Relaxed structures from a DFT study of the C54 TiSi2(001) / 7 atomic planes of N-terminated rock-salt TiN(111) / C54 TiSi2(001) junction

They can include metastable forms and reference structures, such as a clean host or a free molecule. Learned potentials proposed many of the starting structures, and made any amorphous part.

One of the parted halves (30 Si and 15 Ti atoms), relaxed in r2SCAN with the first 18 atoms held:
45
Lattice="8.1245 0 0 -4.0622 7.0644 0 0 0 41" pbc="T T F"
Si 1.615 1.297 31.924
Si 4.253 1.297 31.924
Ti 6.996 1.297 31.924
Si 0.191 3.652 31.924
Ti 2.934 3.652 31.924
Si 5.677 3.652 31.924
Ti -1.128 6.007 31.924
Si 1.615 6.007 31.924
Si 4.253 6.007 31.924
Si 2.222 0.12 34.062
Ti 4.965 0.12 34.062
Si 7.708 0.12 34.062
Ti 0.903 2.474 34.062
Si 3.646 2.474 34.062
Si 6.284 2.474 34.062
Si -0.416 4.829 34.062
Si 2.222 4.829 34.062
Ti 4.965 4.829 34.062
Si 2.214 0.101 25.481
Ti 4.965 0.12 25.464
Si 7.714 0.136 25.479
Ti 0.904 2.475 25.466
Si 3.656 2.495 25.481
Si 6.278 2.455 25.48
Si -0.406 4.849 25.482
Si 2.219 4.814 25.481
Ti 4.967 4.83 25.465
Si 0.182 1.293 27.627
Ti 2.935 1.297 27.624
Si 5.688 1.3 27.628
Si 4.245 3.65 27.628
Ti -1.127 3.652 27.624
Si 1.625 3.655 27.628
Si -2.436 6.01 27.628
Si 0.183 6.005 27.628
Ti 2.935 6.007 27.626
Ti 0.903 0.12 29.776
Si 3.657 0.123 29.775
Si 6.275 0.116 29.776
Si -0.406 2.477 29.775
Si 2.213 2.471 29.775
Ti 4.966 2.474 29.776
Si -1.849 4.826 29.776
Ti 0.904 4.829 29.776
Si 3.656 4.832 29.776
